Relaxed surfaces of ZrTa5C6 (C2/m)

Miller indices refer to the conventional cell with roughly a = 5.5 Å, b = 9.6 Å, c = 5.5 Å, beta = 109.6°. A slab's termination, or an adsorbate's site, needn't be the most stable one. Unless it was free, the lattice is the bulk crystal's, which may come from another functional.

A (10-1) slab (30 C, 25 Ta and 5 Zr atoms), relaxed in r2SCAN:
60
Lattice="6.3614 0 0 0 9.5431 0 0 0 24.0602" pbc="T T F"
C 3.186 0 7.458
C 6.36 0 7.482
C 0.039 3.136 7.495
C 3.14 3.142 7.497
Zr 4.773 4.772 7.514
C 0.039 6.407 7.495
C 3.14 6.401 7.497
Ta 1.583 1.574 7.687
Ta 4.777 1.571 7.68
Ta 1.597 4.772 7.654
Ta 1.583 7.969 7.687
Ta 4.777 7.972 7.68
C 1.606 4.772 9.728
Zr 3.188 0 9.817
Ta 6.345 0 9.796
C 1.562 1.625 9.777
C 4.799 1.617 9.787
Ta 3.213 3.197 9.791
Ta 6.337 3.211 9.787
C 4.764 4.772 9.763
Ta 3.213 6.346 9.791
Ta 6.337 6.332 9.787
C 1.562 7.918 9.777
C 4.799 7.926 9.787
C 0.018 0 11.99
Ta 1.591 1.593 12.03
Ta 4.772 1.588 12.03
C 3.212 3.152 12.034
C 6.332 3.152 12.026
Zr 1.591 4.772 12.03
Ta 4.772 4.772 12.03
C 3.212 6.391 12.034
C 6.332 6.391 12.026
Ta 1.591 7.95 12.03
Ta 4.772 7.955 12.03
C 3.164 0 12.07
Zr 6.356 0 14.243
Ta 3.199 0 14.264
C 1.621 1.625 14.283
C 4.744 1.617 14.274
Ta 3.206 3.211 14.273
Ta 6.33 3.197 14.269
C 1.577 4.772 14.332
C 4.779 4.772 14.297
Ta 3.206 6.332 14.273
Ta 6.33 6.346 14.269
C 1.621 7.918 14.283
C 4.744 7.926 14.274
Ta 1.599 1.574 16.373
Ta 4.767 1.571 16.38
Ta 1.585 4.772 16.406
Ta 1.599 7.969 16.373
Ta 4.767 7.972 16.38
Zr 4.771 4.772 16.546
C 3.184 0 16.578
C 6.358 0 16.602
C 0.043 3.142 16.563
C 3.144 3.136 16.565
C 0.043 6.401 16.563
C 3.144 6.407 16.565

A (131) slab (30 C, 25 Ta and 5 Zr atoms), relaxed in r2SCAN:
60
Lattice="7.1126 0 0 2.8444 8.5331 0 0 0 24.0805" pbc="T T F"
C 7.112 0.056 7.492
C 2.84 1.424 7.465
C 5.702 2.845 7.515
C 1.406 4.215 7.515
C 4.319 5.665 7.512
Zr 9.242 6.401 7.511
C 7.057 7.123 7.515
Ta 4.986 0.726 7.696
Ta 7.807 2.138 7.7
Ta 3.561 3.538 7.698
Ta 6.396 4.959 7.675
Ta 4.984 7.834 7.695
C 6.396 4.975 9.737
C 5.014 0.701 9.796
Zr 2.838 1.419 9.836
C 7.778 2.149 9.786
Ta 5.67 2.84 9.816
C 3.564 3.58 9.786
Ta 1.465 4.322 9.805
Ta 4.213 5.705 9.807
C 9.244 6.401 9.785
Ta 7.159 7.106 9.798
C 4.982 7.786 9.786
Ta 2.827 8.47 9.797
C 7.111 0.003 11.994
Ta 4.979 0.711 12.04
C 5.693 2.812 12.045
Ta 3.565 3.558 11.99
C 1.458 4.254 12.049
Zr 6.401 4.977 12.04
C 4.232 5.701 12.032
C 7.109 7.143 12.035
Ta 4.974 7.813 12.008
C 2.847 1.419 12.086
Ta 0.716 2.141 12.072
Ta 9.238 6.397 12.09
Zr 0.007 0.003 14.244
C 4.944 0.72 14.284
Ta 2.862 1.485 14.284
C 7.82 2.169 14.295
Ta 5.644 2.849 14.283
C 3.558 3.553 14.295
Ta 1.477 4.25 14.274
C 6.406 4.979 14.343
Ta 4.224 5.633 14.275
C 2.126 6.374 14.294
Ta 7.132 7.115 14.265
C 5.024 7.805 14.295
Ta 4.972 0.695 16.384
Ta 7.819 2.121 16.385
Ta 6.406 4.996 16.406
Ta 9.241 6.417 16.383
Ta 4.996 7.817 16.381
C 2.846 1.366 16.588
C 5.745 2.832 16.565
Zr 3.56 3.554 16.57
C 8.483 4.29 16.569
C 4.284 5.74 16.566
C 7.1 7.11 16.566
C 2.849 8.531 16.615
